Relaxed structures from a DFT study of an O vacancy near the interface of amorphous HfO2 on amorphous In3GaZn2O8

They can include metastable forms and reference structures, such as a clean host or a free molecule. Learned potentials proposed many of the starting structures, and made any amorphous part.

A periodic cell (Ga10Hf40In30O159Zn20), relaxed in r2SCAN:
259
Lattice="11 0 0 0 11 0 0 0 26.6804" pbc="T T T"
O 7.774 0.774 0.076
O 6.114 8.489 0.179
In 1.665 9.257 0.236
O 4.319 5.678 0.312
O 4.773 0.117 0.53
O 3.416 8.22 0.64
Ga 0.769 4.08 0.761
O 10.403 5.44 0.861
In 9.596 1.774 0.96
Zn 4.865 1.987 1.066
O 0.297 7.791 1.124
O 6.953 5.319 1.439
Zn 6.805 7.325 1.651
In 9.812 9.326 1.832
O 0.462 2.627 1.927
In 4.655 9.515 1.92
O 0.778 10.244 1.879
Zn 7.138 0.543 2.047
O 1.856 5.048 1.996
In 3.609 6.442 2.091
O 8.661 7.54 2.132
In 8.832 5.235 2.346
O 9.082 0.222 2.408
In 1.74 1.012 2.424
O 3.447 2.22 2.425
Ga 0.685 6.469 2.431
O 6.191 2.26 2.616
Zn 5.934 4.158 2.591
O 9 3.131 2.713
O 5.237 7.632 2.806
O 3.132 10.447 3.105
O 2.093 7.351 3.243
O 5.92 10.609 3.278
Zn 2.969 3.808 3.424
O 4.52 5.028 3.509
Zn 4.469 0.967 3.73
O 10.481 5.819 3.656
O 10.396 9.094 3.948
In 1.61 9.215 3.9
Zn 7.669 2.4 3.993
In 10.881 3.487 4.006
O 7.793 5.568 4.216
O 0.598 1.328 4.26
In 9.894 0.088 4.57
In 9.13 7.414 4.553
In 5.661 6.582 4.731
O 7.956 0.685 4.95
O 1.788 3.826 4.934
O 7.175 8.057 4.935
O 3.538 1.387 5.347
In 6.621 9.951 5.281
O 6.994 3.077 5.696
O 9.711 3.689 5.678
O 3.788 6.874 5.788
Ga 8.005 4.658 5.865
O 1.862 9.128 5.945
In 1.556 1.435 6.201
In 2.563 5.229 6.313
O 4.721 9.718 6.293
O 6.237 5.465 6.386
O 10.723 0.116 6.531
O 9.809 7.983 6.482
Ga 3.41 8.428 6.679
Ga 4.234 0.448 6.782
Zn 5.437 3.571 6.888
In 7.597 1.432 6.993
Zn 0.231 9.2 6.978
O 7.434 10.356 7.201
O 5.525 1.563 7.423
O 8.72 5.361 7.47
O 0.937 5.598 7.488
O 3.754 4.152 7.572
In 10.492 4.04 7.693
O 2.715 0.436 7.798
Ga 9.084 7.123 7.895
O 0.832 2.372 7.957
O 9.049 2.342 8.117
Zn 6.449 6.027 8.183
O 3.015 8.117 8.499
In 10.34 0.62 8.566
O 6.33 4.045 8.813
O 7.504 7.605 8.761
O 0.525 9.769 8.879
Zn 1.34 6.695 9.033
In 7.022 9.715 9.106
O 10.328 7.066 9.266
Zn 5.372 1.296 9.406
Zn 2.101 2.117 9.401
In 2.63 10.025 9.413
In 4.351 4.451 9.604
O 4.87 10.383 9.631
O 7.245 1.156 9.71
O 9.075 10.049 9.737
In 8.003 3.357 9.785
O 10.022 4.281 9.823
O 5.329 6.396 9.795
O 3.987 2.449 9.936
O 2.67 5.658 10.192
Ga 10.509 8.806 10.275
O 10.431 1.25 10.525
In 3.72 7.426 10.579
O 1.251 7.885 10.745
O 2.291 0.547 10.75
Ga 9.773 5.951 10.794
In 6.98 7.101 11.053
O 6.581 9.127 11.148
In 8.532 0.576 11.241
O 1.653 3.037 11.212
O 7.983 5.29 11.185
O 9.141 7.695 11.362
In 10.609 3.082 11.618
Ga 5.078 10.132 11.601
O 3.449 9.149 11.656
Zn 0.744 0.406 11.839
O 8.492 2.703 11.79
In 3.568 1.959 11.973
O 4.061 4.107 12.102
In 2.059 4.886 12.08
O 10.846 9.703 12.082
O 10.875 5.285 12.182
O 5.423 0.891 12.262
O 5.304 6.845 12.51
In 1.424 8.377 12.783
Zn 8.107 4.266 12.911
O 8.068 10.7 13.028
In 9.162 8.819 13.13
O 10.839 1.53 13.169
Ga 5.013 5.175 13.215
O 2.303 6.515 13.443
O 2.646 1.018 13.62
O 5.2 9.858 13.694
O 6.431 4.166 13.768
O 10.729 7.595 13.934
O 1.249 3.937 13.954
Zn 5.837 8.035 14.002
O 7.708 7.729 14.067
Hf 6.391 0.399 14.201
O 9.28 4.668 14.395
Hf 0.099 5.679 14.368
Zn 3.403 10.386 14.397
Zn 9.816 0.739 14.677
Hf 1.209 2.076 14.686
O 2.268 8.799 14.747
O 4.375 5.325 14.988
O 5.258 1.953 15.071
O 8.133 0.379 15.393
Hf 3.162 6.971 15.366
O 0.534 10.992 15.403
Zn 8.337 6.738 15.53
O 10.441 2.433 15.691
Hf 5.875 3.918 15.723
O 4.912 8.005 15.727
O 1.557 5.866 15.935
O 2.507 2.398 16.236
O 5.879 10.769 16.19
O 7.552 2.803 16.332
O 10.055 5.993 16.263
Hf 9.291 3.917 16.38
O 7.04 5.436 16.368
O 3.182 10.72 16.384
Hf 1.378 9.761 16.655
Hf 4.395 1.252 16.812
O 7.683 7.938 17.062
Hf 7.873 0.92 17.293
O 4.737 3.437 17.345
O 2.553 7.822 17.333
O 10.862 8.29 17.344
Hf 5.879 8.959 17.257
O 0.157 4.111 17.603
Hf 0.639 6.401 17.667
O 9.602 10.68 17.656
Hf 2.023 3.294 17.926
O 8.675 4.63 18.209
O 6.005 1.305 18.28
Hf 7.127 6.006 18.34
Hf 9.112 8.812 18.313
O 9.235 2.026 18.35
O 5.343 7.318 18.4
O 7.321 10.074 18.488
O 1.409 10.616 18.52
O 3.41 1.88 18.682
O 2.228 5.167 18.732
O 4.674 9.802 18.769
O 0.888 2.095 19.09
Hf 3.545 8.072 19.18
Hf 10.523 0.512 19.301
Hf 5.256 2.993 19.403
Hf 10.089 3.643 19.423
O 6.115 4.761 19.425
O 10.706 5.855 19.525
O 8.39 7.174 19.478
O 1.49 7.701 19.755
O 10.172 9.39 19.94
Hf 2.65 0.553 20.068
Hf 6.264 10.992 20.122
O 6.83 2.229 20.504
Hf 1.568 5.758 20.622
O 3.706 6.63 20.594
O 4.594 1.042 20.747
O 8.751 4.459 20.741
O 9.914 1.941 20.772
O 2.998 9.575 20.756
O 0.783 0.109 21.015
O 0.56 3.989 21.014
O 8.039 10.851 21.008
O 4.322 3.689 21.098
Hf 9.34 6.329 21.135
Hf 0.77 9.032 21.221
O 2.368 1.923 21.626
O 5.891 9.612 21.661
Hf 7.522 3.394 21.94
O 0.149 6.968 21.91
Hf 0.43 2.133 22.055
Hf 4.462 5.515 22.133
O 8.055 7.606 22.06
O 6.468 5.106 22.4
O 2.342 5.639 22.497
Hf 8.014 9.578 22.479
Hf 4.137 2.189 22.635
Hf 4.099 9.178 22.622
O 10.108 9.396 22.731
O 2.045 8.578 22.861
O 4.004 0.112 23.134
O 8.921 5.371 23.071
O 6.182 2.302 23.227
O 4.929 7.3 23.165
O 8.797 2.618 23.347
O 4.106 4.111 23.59
O 0.555 0.665 23.68
Hf 7.281 6.548 23.731
O 0.394 3.225 23.79
Hf 1.416 6.874 23.765
O 7.171 8.59 24.245
O 8.495 10.884 24.204
O 3.215 1.988 24.592
Hf 9.703 4.178 24.554
Hf 10.444 10.243 24.575
Hf 7.427 1.724 24.72
O 4 9.17 24.784
O 6.071 0.176 24.908
O 0.012 5.865 24.866
O 2.904 6.356 24.999
O 5.856 5.876 25.071
Hf 4.032 0.166 25.231
O 0.495 8.472 25.189
Hf 1.109 1.864 25.282
Hf 3.805 4.253 25.549
O 8.459 6.248 25.451
O 8.047 3.453 25.606
Hf 4.547 7.361 25.624
Hf 7.273 9.81 25.844
O 2.174 0.135 26.099
O 10.646 0.586 26.116
O 10.584 3.126 26.198
Hf 10.096 7.071 26.214
O 5.308 3.112 26.252
O 2.108 3.519 26.285
Zn 6.72 4.651 26.339
O 9.19 9.085 26.289

A periodic cell (Ga10Hf40In30O159Zn20, charge +2), relaxed in r2SCAN:
259
Lattice="11 0 0 0 11 0 0 0 26.6804" pbc="T T T"
In 1.875 9.202 0.147
O 4.474 5.71 0.296
O 4.77 0.14 0.519
O 3.708 8.269 0.627
Ga 0.892 4.091 0.725
In 9.617 1.859 0.938
O 10.511 5.403 0.894
O 0.555 7.747 1.04
Zn 5.026 1.959 1.085
O 6.913 9.478 1.171
O 7.048 5.546 1.646
O 8.999 7.468 1.756
In 9.923 9.386 1.754
O 0.884 10.174 1.831
In 1.945 0.972 1.935
O 0.621 2.61 1.894
O 2.007 5.073 1.932
In 4.822 9.614 1.974
Zn 7.213 0.356 2.062
In 3.759 6.498 2.059
Zn 7.133 7.704 2.168
O 9.18 0.259 2.375
O 3.588 2.229 2.415
O 6.483 2.337 2.386
In 8.975 5.246 2.388
Ga 0.834 6.476 2.401
Zn 6.029 4.174 2.501
O 9.173 3.15 2.759
O 5.297 7.708 2.874
O 3.173 10.497 3.001
O 2.23 7.395 3.208
Zn 3.058 3.855 3.309
O 4.651 5.045 3.468
O 5.869 10.814 3.466
O 10.626 5.911 3.655
Zn 4.312 0.951 3.837
In 1.655 9.273 3.761
Zn 7.721 2.393 3.935
O 10.438 9.11 3.895
In 0.039 3.347 3.997
O 0.711 1.243 4.234
O 8.006 5.654 4.282
O 7.387 8.196 4.436
In 9.969 0.109 4.506
In 9.353 7.385 4.635
In 5.746 6.597 4.7
O 1.888 3.95 4.791
O 8.053 0.703 4.92
In 6.689 9.946 5.245
O 3.528 1.362 5.485
O 9.839 3.649 5.642
O 7.07 3.109 5.654
O 3.844 6.904 5.708
O 1.886 9.266 5.813
Ga 8.141 4.643 5.862
In 1.569 1.147 6.231
In 2.621 5.252 6.249
O 4.787 9.696 6.255
O 6.376 5.566 6.354
O 10.686 0.04 6.511
O 9.866 7.961 6.543
Ga 3.399 8.461 6.579
Ga 4.298 0.395 6.876
Zn 5.529 3.578 6.873
In 7.658 1.414 6.951
Zn 0.32 9.167 6.984
O 7.478 10.321 7.144
O 5.6 1.56 7.392
O 3.866 4.239 7.503
O 8.846 5.299 7.464
O 1.02 5.551 7.476
In 10.606 3.976 7.678
O 2.769 0.28 7.866
O 0.886 2.256 7.917
Ga 9.149 7.046 7.939
O 9.103 2.322 8.071
Zn 6.371 6.058 8.184
O 2.91 8.084 8.321
In 10.343 0.578 8.563
O 7.541 7.567 8.734
O 6.349 4.074 8.779
O 0.522 9.754 8.859
Zn 1.47 6.73 8.986
In 7.046 9.692 9.072
O 10.417 7.033 9.282
Zn 5.427 1.318 9.412
Zn 2.136 1.965 9.372
In 2.655 9.826 9.513
In 4.328 4.456 9.57
O 4.992 10.38 9.567
O 7.301 1.174 9.664
In 8.035 3.361 9.732
O 9.072 10.031 9.711
O 10.063 4.246 9.798
O 5.289 6.419 9.816
O 3.998 2.44 9.889
O 2.655 5.644 10.234
Ga 10.519 8.801 10.258
O 10.443 1.204 10.517
O 2.316 0.472 10.737
O 1.337 8.001 10.723
Ga 9.805 5.916 10.779
In 7.015 7.081 10.994
In 3.755 7.229 11.03
O 8.008 5.269 11.149
In 8.533 0.564 11.237
O 1.659 2.973 11.198
O 6.673 9.118 11.168
O 9.168 7.669 11.338
Ga 5.162 10.14 11.545
In 10.607 3.041 11.582
O 3.555 9.172 11.576
O 8.49 2.696 11.744
Zn 0.768 0.392 11.855
In 3.563 1.925 11.944
O 4.055 4.082 12.086
In 2.031 4.805 12.115
O 10.805 9.7 12.078
O 5.442 0.898 12.222
O 10.866 5.253 12.185
O 5.372 6.789 12.516
In 1.328 8.345 12.796
Zn 8.057 4.218 12.881
In 9.12 8.81 13.105
O 8.094 10.744 13.062
O 10.796 1.525 13.153
Ga 4.989 5.124 13.238
O 2.55 6.594 13.238
O 2.582 1.003 13.578
O 5.189 9.871 13.673
O 6.406 4.126 13.783
O 10.69 7.518 13.897
O 1.207 3.94 13.966
Zn 5.836 8.058 13.968
O 7.698 7.763 14.112
Hf 6.351 0.422 14.215
Zn 3.364 10.375 14.341
O 9.176 4.617 14.419
Hf 10.956 5.598 14.382
Zn 9.718 0.745 14.64
Hf 1.145 2.046 14.688
O 2.208 8.788 14.7
O 4.311 5.3 14.983
O 5.19 1.947 15.065
Hf 3.115 6.968 15.321
O 8.059 0.394 15.443
O 0.415 10.964 15.392
Zn 8.262 6.724 15.566
O 10.391 2.453 15.681
Hf 5.813 3.908 15.743
O 4.861 7.984 15.66
O 1.456 5.928 15.866
O 2.433 2.431 16.22
O 5.795 10.772 16.174
O 9.963 5.967 16.28
O 3.054 10.763 16.305
O 7.47 2.795 16.381
Hf 9.212 3.89 16.441
O 6.953 5.44 16.393
Hf 1.317 9.751 16.63
Hf 4.317 1.243 16.814
O 7.628 7.911 17.113
Hf 5.787 8.945 17.189
Hf 7.771 0.92 17.341
O 4.669 3.418 17.333
O 2.476 7.846 17.302
O 10.732 8.296 17.434
O 0.076 4.136 17.635
Hf 0.577 6.42 17.67
O 9.461 10.66 17.771
Hf 1.967 3.335 17.906
O 5.924 1.288 18.307
O 9.203 2.079 18.309
O 8.563 4.648 18.27
Hf 7.02 6.023 18.368
O 5.243 7.372 18.378
Hf 8.98 8.781 18.39
O 4.465 9.873 18.542
O 7.186 10.015 18.484
O 1.247 10.622 18.484
O 3.323 1.9 18.646
O 2.14 5.21 18.704
O 0.841 2.119 19.09
Hf 10.47 0.607 19.247
Hf 3.496 8.106 19.199
Hf 5.21 3.018 19.418
O 5.889 4.869 19.386
Hf 9.991 3.692 19.466
O 10.586 5.882 19.556
O 8.221 7.196 19.619
O 1.393 7.696 19.692
Hf 2.514 0.619 20.012
Hf 5.923 10.743 20.025
O 9.798 9.401 20.253
O 6.779 2.517 20.534
Hf 1.473 5.768 20.625
O 3.57 6.648 20.621
O 4.508 1.054 20.691
O 2.803 9.651 20.682
O 9.809 1.935 20.809
O 8.73 4.487 20.847
O 0.656 0.131 20.948
O 0.518 3.972 20.986
O 5.295 9.136 21.025
O 4.181 3.694 21.074
Hf 9.234 6.354 21.208
Hf 0.808 9.047 21.179
O 7.522 10.902 21.161
O 2.288 1.879 21.626
O 0.068 6.94 21.919
Hf 0.37 2.148 22.062
Hf 7.437 3.469 22.075
Hf 4.361 5.476 22.088
Hf 8.618 9.655 22.117
O 6.384 5.231 22.342
O 8.034 7.779 22.334
O 2.248 5.61 22.499
Hf 3.991 9.12 22.53
Hf 4.093 2.139 22.592
O 2.048 8.471 22.75
O 10.521 9.434 22.763
O 4.194 0.024 23.081
O 8.753 5.389 23.166
O 4.871 7.319 23.231
O 6.03 2.443 23.276
O 3.972 4.083 23.559
O 0.52 0.703 23.699
O 8.559 2.677 23.652
O 0.268 3.254 23.773
Hf 7.125 6.596 23.799
Hf 1.355 6.836 23.782
O 8.523 10.3 24.092
O 3.123 1.835 24.459
Hf 9.621 4.216 24.657
Hf 10.478 10.198 24.674
O 3.715 9.194 24.849
O 10.93 5.906 24.905
O 6.112 0.24 24.96
O 5.742 5.625 24.97
O 2.886 6.322 24.994
Hf 7.035 2.125 25.058
Hf 4.063 0.157 25.212
Hf 1.102 1.901 25.238
O 6.466 8.251 25.172
O 0.59 8.488 25.203
Hf 3.934 4.301 25.511
O 8.393 6.367 25.518
Hf 4.541 7.379 25.494
O 8.05 3.695 25.933
Hf 7.363 9.925 25.89
O 5.345 2.902 26.07
O 10.723 0.594 26.153
O 10.637 3.15 26.214
O 2.213 3.53 26.227
O 9.327 9.156 26.297
O 2.265 0.304 26.373
Hf 10.092 7.107 26.351
Zn 6.948 5.221 26.47
O 7.889 0.954 26.648

A periodic cell (Ga10Hf40In30O159Zn20, charge +2), relaxed in HSE06:
259
Lattice="11 0 0 0 11 0 0 0 26.6804" pbc="T T T"
In 1.87 9.19 0.15
O 4.477 5.745 0.296
O 4.742 0.16 0.529
O 3.711 8.294 0.618
Ga 0.894 4.081 0.732
In 9.646 1.843 0.942
O 10.517 5.407 0.9
O 0.553 7.756 1.036
Zn 5.059 1.968 1.099
O 6.903 9.498 1.165
O 7.088 5.55 1.644
O 9.003 7.494 1.735
In 2.006 0.959 1.835
In 9.935 9.397 1.756
O 0.889 10.184 1.824
O 0.659 2.575 1.885
O 2.01 5.09 1.912
In 4.828 9.627 1.972
Zn 7.221 0.353 2.089
In 3.767 6.521 2.054
Zn 7.132 7.695 2.139
O 9.186 0.261 2.375
O 3.6 2.227 2.418
O 6.515 2.358 2.394
In 9.005 5.25 2.405
Ga 0.842 6.487 2.394
Zn 6.057 4.199 2.516
O 9.222 3.158 2.763
O 5.305 7.722 2.867
O 3.166 10.497 2.975
O 2.238 7.425 3.174
Zn 3.063 3.873 3.276
O 4.659 5.069 3.449
O 5.855 10.818 3.48
O 10.62 5.981 3.645
In 1.65 9.288 3.741
Zn 4.271 0.94 3.853
Zn 7.758 2.397 3.939
O 10.432 9.126 3.893
In 0.062 3.303 4.019
O 0.675 1.249 4.307
O 8.024 5.66 4.278
In 9.964 0.098 4.53
O 7.372 8.194 4.472
In 9.342 7.404 4.634
O 1.888 4.009 4.748
In 5.728 6.614 4.705
O 8.055 0.693 4.921
In 6.675 9.947 5.25
O 3.494 1.32 5.512
O 9.858 3.672 5.638
O 7.093 3.112 5.656
O 3.824 6.906 5.703
O 1.875 9.285 5.789
Ga 8.154 4.651 5.854
In 2.611 5.247 6.247
In 1.554 1.073 6.269
O 6.383 5.578 6.334
O 4.779 9.691 6.256
O 10.662 0.006 6.537
O 9.875 7.926 6.542
Ga 3.38 8.469 6.563
Ga 4.297 0.382 6.9
In 7.652 1.415 6.945
Zn 5.547 3.586 6.878
Zn 0.315 9.149 6.991
O 7.451 10.334 7.145
O 5.599 1.563 7.378
O 3.885 4.274 7.489
O 8.845 5.28 7.466
O 1.032 5.505 7.498
In 10.605 3.949 7.676
O 2.774 0.243 7.892
O 0.88 2.224 7.92
Ga 9.16 7.019 7.94
O 9.104 2.3 8.055
Zn 6.372 6.048 8.175
O 2.863 8.094 8.291
In 10.323 0.566 8.576
O 7.548 7.553 8.722
O 6.353 4.079 8.786
O 0.495 9.746 8.873
Zn 1.478 6.713 8.997
In 7.054 9.663 9.061
O 10.415 7.018 9.289
Zn 5.438 1.331 9.406
Zn 2.135 1.942 9.38
In 4.32 4.46 9.55
In 2.623 9.792 9.533
O 5.051 10.392 9.543
O 7.311 1.245 9.689
In 8.04 3.36 9.729
O 9.049 10.039 9.72
O 10.053 4.23 9.792
O 5.279 6.408 9.819
O 3.997 2.453 9.888
O 2.668 5.644 10.257
Ga 10.505 8.793 10.268
O 10.432 1.191 10.523
O 2.318 0.452 10.743
O 1.323 8.012 10.735
Ga 9.804 5.902 10.781
In 7.008 7.058 10.971
O 8.012 5.271 11.149
In 3.774 7.193 11.09
In 8.521 0.583 11.237
O 1.652 2.964 11.198
O 6.666 9.078 11.154
O 9.165 7.662 11.331
O 3.589 9.153 11.509
Ga 5.178 10.134 11.507
In 10.611 3.028 11.571
O 8.512 2.707 11.748
Zn 0.759 0.382 11.858
In 3.563 1.917 11.932
O 4.037 4.063 12.115
In 2.029 4.786 12.119
O 10.796 9.686 12.093
O 5.428 0.881 12.208
O 10.87 5.234 12.178
O 5.392 6.757 12.526
In 1.29 8.305 12.802
Zn 8.049 4.21 12.886
O 8.068 10.732 13.032
In 9.101 8.805 13.084
O 10.809 1.529 13.159
O 2.577 6.596 13.211
Ga 4.975 5.104 13.256
O 2.594 1.012 13.57
O 5.183 9.869 13.668
O 6.397 4.113 13.788
O 10.667 7.49 13.883
O 1.217 3.946 13.967
Zn 5.843 8.058 13.954
O 7.707 7.807 14.148
Hf 6.352 0.412 14.199
Zn 3.357 10.37 14.329
O 9.165 4.619 14.429
Hf 10.947 5.579 14.381
Zn 9.742 0.768 14.672
Hf 1.164 2.046 14.682
O 2.197 8.779 14.68
O 4.315 5.302 14.999
O 5.203 1.937 15.07
Hf 3.114 6.976 15.327
O 8.062 0.414 15.42
O 0.436 10.977 15.41
Zn 8.266 6.725 15.572
O 10.415 2.477 15.678
Hf 5.822 3.902 15.748
O 4.86 7.982 15.65
O 1.451 5.937 15.855
O 2.441 2.429 16.224
O 5.822 10.776 16.179
O 9.971 5.959 16.281
O 3.066 10.76 16.292
O 7.473 2.793 16.393
O 6.963 5.432 16.401
Hf 9.214 3.89 16.453
Hf 1.339 9.752 16.639
Hf 4.324 1.244 16.815
O 7.627 7.903 17.127
Hf 5.783 8.938 17.176
Hf 7.76 0.912 17.326
O 4.688 3.393 17.331
O 2.477 7.849 17.299
O 10.729 8.296 17.453
O 0.073 4.139 17.646
Hf 0.583 6.422 17.665
O 9.437 10.66 17.774
Hf 1.957 3.333 17.903
O 5.924 1.275 18.321
O 9.21 2.081 18.293
O 8.571 4.654 18.278
Hf 7.024 6.023 18.371
O 5.252 7.377 18.382
Hf 8.973 8.781 18.397
O 4.456 9.875 18.507
O 7.174 10.004 18.487
O 1.235 10.637 18.48
O 3.323 1.912 18.648
O 2.131 5.203 18.702
O 0.846 2.123 19.1
Hf 10.463 0.616 19.234
Hf 3.535 8.114 19.253
Hf 5.216 3.009 19.424
O 5.893 4.854 19.363
Hf 9.988 3.696 19.471
O 10.593 5.89 19.564
O 8.229 7.197 19.627
O 1.42 7.7 19.708
Hf 2.493 0.642 20.011
Hf 5.876 10.709 19.999
O 9.788 9.426 20.257
O 6.776 2.518 20.55
Hf 1.474 5.773 20.625
O 3.567 6.611 20.627
O 4.493 1.044 20.683
O 2.769 9.682 20.687
O 9.804 1.933 20.796
O 0.641 0.148 20.942
O 8.729 4.489 20.855
O 5.179 9.061 20.926
O 0.507 3.974 20.988
O 4.206 3.689 21.095
Hf 9.239 6.352 21.211
Hf 0.801 9.056 21.176
O 7.421 10.83 21.205
O 2.286 1.886 21.634
O 0.071 6.948 21.919
Hf 0.363 2.149 22.052
Hf 7.423 3.485 22.082
Hf 4.349 5.468 22.117
Hf 8.621 9.657 22.118
O 8.045 7.786 22.338
O 6.378 5.249 22.35
O 2.237 5.612 22.506
Hf 3.974 9.12 22.527
Hf 4.1 2.129 22.592
O 2.049 8.471 22.745
O 10.528 9.438 22.767
O 4.229 0.015 23.077
O 8.746 5.398 23.168
O 4.873 7.337 23.228
O 6.028 2.455 23.291
O 8.55 2.694 23.649
O 3.961 4.072 23.577
O 0.509 0.712 23.692
O 0.258 3.251 23.772
Hf 7.124 6.612 23.8
Hf 1.349 6.842 23.784
O 8.532 10.299 24.092
O 3.116 1.806 24.449
Hf 9.621 4.224 24.654
Hf 10.486 10.205 24.673
O 3.71 9.199 24.835
O 10.925 5.916 24.908
O 6.114 0.255 24.986
O 5.738 5.648 24.971
O 2.892 6.331 24.988
Hf 7.035 2.143 25.066
Hf 4.069 0.152 25.21
Hf 1.1 1.914 25.22
O 6.466 8.27 25.174
O 0.596 8.495 25.207
Hf 3.936 4.327 25.523
O 8.392 6.391 25.512
Hf 4.543 7.399 25.488
O 8.05 3.715 25.915
Hf 7.379 9.942 25.891
O 10.736 0.607 26.142
O 5.347 2.93 26.084
O 10.636 3.156 26.22
O 2.218 3.527 26.224
O 9.341 9.174 26.301
O 2.262 0.286 26.364
Hf 10.086 7.116 26.363
Zn 6.962 5.238 26.466
O 7.913 0.969 26.638
